Relaxed crystal structures

PbTi4(PO4)6 (R-3), relaxed in r2SCAN+rVV10:
{"group": "R-3", "cell": {"a": 8.256, "c": 22.769}, "sites": [["Pb", "3a", 0, 0, 0], ["Ti", "6c", 0, 0, 0.1492], ["Ti", "6c", 0, 0, 0.3536], ["P", "18f", 0.0022, 0.2851, 0.7482], ["O", "18f", 0.0211, 0.1933, 0.0913], ["O", "18f", 0.0151, 0.8178, 0.1941], ["O", "18f", 0.0775, 0.2204, 0.3989], ["O", "18f", 0.0823, 0.2207, 0.6987]]}

Na3Ti2Si2O8(PO4) (Cc), relaxed in r2SCAN+rVV10:
{"group": "Cc", "cell": {"a": 15.223, "b": 8.788, "c": 8.761, "beta": 125.12}, "sites": [["Na", "4a", 0, 0.0677, 0], ["Na", "4a", 0.0786, 0.2681, 0.7707], ["Na", "4a", 0.3197, 0.1182, 1.0173], ["Ti", "4a", 0.2185, 0.2479, 0.2087], ["Ti", "4a", 0.428, 0.2411, 0.836], ["Si", "4a", 0.1783, 0.1088, 0.5285], ["Si", "4a", 0.4667, 0.1052, 0.5119], ["P", "4a", 0.3235, 0.4626, 1.0289], ["O", "4a", 0.071, 0.3164, 1.0414], ["O", "4a", 0.0719, 0.1751, 0.5036], ["O", "4a", 0.1709, 0.0771, 1.0298], ["O", "4a", 0.188, 0.1423, 0.355], ["O", "4a", 0.2392, 0.3603, 1.0195], ["O", "4a", 0.2687, 0.4299, 0.3603], ["O", "4a", 0.2832, 0.1753, 0.7195], ["O", "4a", 0.3635, 0.1752, 0.3201], ["O", "4a", 0.3863, 0.4435, 0.7096], ["O", "4a", 0.4077, 0.3626, 1.0313], ["O", "4a", 0.4523, 0.1503, 0.6782], ["O", "4a", 0.4711, 0.0783, 1.014]]}

TiGeO4 (I41md), relaxed in r2SCAN+rVV10:
{"group": "I4_1md", "cell": {"a": 6.334, "c": 5.873}, "sites": [["Ti", "4a", 0, 0, 0], ["Ge", "4a", 0, 0, 0.5031], ["O", "8b", 0, 0.3057, 0.9926], ["O", "8b", 0, 0.3041, 0.5083]]}
